HfPt6Si4 (P-6m2)

HfPt6Si4 was derived from ZrNi6Si4 (P-6m2; itself a constructed crystal) by replacing Ni by Pt, then replacing Zr by Hf.

Method
We optimised the atoms and lattice with plane-wave r2SCAN in our DFT code, keeping the symmetry. For comparison we relaxed it with the hybrid HSE06 (our DFT code), PBEsol (our DFT code) and the machine-learned potential PET-OMat-S.

Computing times, on virtual CPUs of a shared AMD EPYC server
Method | k-points | One run
r2SCAN (our DFT code) | 5×5×8 | 66 s on 1 CPU
PBEsol (our DFT code) | 5×5×8 | 38 s on 1 CPU
r2SCAN+SOC (our DFT code) | 5×5×8 | 66 s on 2 CPUs
mBEEF (VASP) | 5×5×8 | not given
HSE06 (our DFT code) | 5×5×8 | 61 s on 6 CPUs
PET-OMat-S | n/a | under 1 s on 1 CPU
One run is the wall time to compute the 11-atom cell from scratch, at fixed geometry with those k-points, plus any analysis of its bands, orbitals and charges, which differs between methods.

HSE06 tends to make a metal's bands too wide and its moments too large, so a GGA is often nearer to measurement. The density of states is a broadened average over interpolated bands, and can be 20% or more from the value at the Fermi level itself.

Structure
The crystal is hexagonal (P-6m2). Its primitive cell in POSCAR format:
HfPt6Si4
1.0
7.224 0 0
-3.612 6.2562 0
0 0 3.717
Si Pt Hf
4 6 1
Direct
0.3333 0.6667 0
0.8087 0.1913 0.5
0.3827 0.1913 0.5
0.8087 0.6173 0.5
0.532 0.468 0
0.9361 0.468 0
0.532 0.0639 0
0.1808 0.8192 0.5
0.6384 0.8192 0.5
0.1808 0.3616 0.5
0 0 0

Properties
Property | r2SCAN | HSE06 | PBEsol | PET-OMat-S
Formation energy (eV/atom) | −0.773 | −0.905 | −0.785 | −0.754
Volume per atom (Å³) | 15.27 | 15.13 | 15.06 | 15.56
Bulk modulus (GPa) | n/a | n/a | 218 | 188
Density of states within 0.4 eV of E_F (states/eV per atom) | 0.28 | 0.23 | 0.32 | n/a
Shear modulus (GPa) | n/a | n/a | 49 | 44
Debye temperature from elasticity (K) | n/a | n/a | 250 | 237
Highest phonon at Γ (cm⁻¹) | 455 | 461 | 457 | 435

It has no band gap in r2SCAN, and the states at the Fermi level are mainly Pt d, Si p and Hf d. It has none in HSE06 either.

Stability
At 0 K, r2SCAN finds no imaginary vibration at the zone centre.